Relaxed crystal structures

AcGaN (R-3m), relaxed in r2SCAN:
{"group": "R-3m", "cell": {"a": 4.532, "c": 21.392}, "sites": [["Ga", "6c", 0, 0, 0.1818], ["Ac", "6c", 0, 0, 0.3976], ["N", "6c", 0, 0, 0.2786]]}

AcGaN (P4/nmm), relaxed in r2SCAN:
{"group": "P4/nmm", "origin": 2, "cell": {"a": 3.966, "c": 7.683}, "sites": [["Ac", "2c", 0.25, 0.25, 0.8283], ["Ga", "2c", 0.25, 0.25, 0.4261], ["N", "2c", 0.25, 0.25, 0.1678]]}

Ba4VN4 (P-1), relaxed in r2SCAN:
{"group": "P-1", "cell": {"a": 6.666, "b": 7.185, "c": 9.863, "alpha": 69.52, "beta": 75.48, "gamma": 69.77}, "sites": [["Ba", "2i", 0.0858, 0.2429, 0.4439], ["Ba", "2i", 0.1733, 0.1803, 0.0277], ["Ba", "2i", 0.3893, 0.6968, 0.8543], ["Ba", "2i", 0.4, 0.3012, 0.6585], ["V", "2i", 0.1768, 0.685, 0.2187], ["N", "2i", 0.0599, 0.0944, 0.7839], ["N", "2i", 0.1336, 0.4949, 0.1542], ["N", "2i", 0.245, 0.5538, 0.4046], ["N", "2i", 0.4143, 0.7601, 0.1027]]}

Ba4VN4 (P-1), relaxed in r2SCANh:
{"group": "P-1", "cell": {"a": 6.648, "b": 7.177, "c": 9.845, "alpha": 69.52, "beta": 75.53, "gamma": 69.93}, "sites": [["Ba", "2i", 0.0851, 0.2431, 0.4442], ["Ba", "2i", 0.1737, 0.1796, 0.0278], ["Ba", "2i", 0.3889, 0.6961, 0.8544], ["Ba", "2i", 0.3996, 0.3009, 0.6585], ["V", "2i", 0.1771, 0.6845, 0.2185], ["N", "2i", 0.058, 0.0953, 0.784], ["N", "2i", 0.1323, 0.4957, 0.1543], ["N", "2i", 0.2452, 0.5537, 0.4039], ["N", "2i", 0.4143, 0.7595, 0.1026]]}

CaGeN (P4/nmm), relaxed in r2SCAN:
{"group": "P4/nmm", "origin": 2, "cell": {"a": 3.644, "c": 7.168}, "sites": [["Ca", "2c", 0.25, 0.25, 0.1551], ["Ge", "2c", 0.25, 0.25, 0.5689], ["N", "2c", 0.25, 0.25, 0.8245]]}

BaGeN (P4/nmm), relaxed in r2SCAN:
{"group": "P4/nmm", "origin": 2, "cell": {"a": 4.159, "c": 7.744}, "sites": [["Ba", "2c", 0.25, 0.25, 0.1724], ["Ge", "2c", 0.25, 0.25, 0.5821], ["N", "2c", 0.25, 0.25, 0.8141]]}

CaGeN (R-3m), relaxed in r2SCAN:
{"group": "R-3m", "cell": {"a": 4.186, "c": 21.489}, "sites": [["Ge", "6c", 0, 0, 0.1888], ["Ca", "6c", 0, 0, 0.3846], ["N", "6c", 0, 0, 0.2748]]}
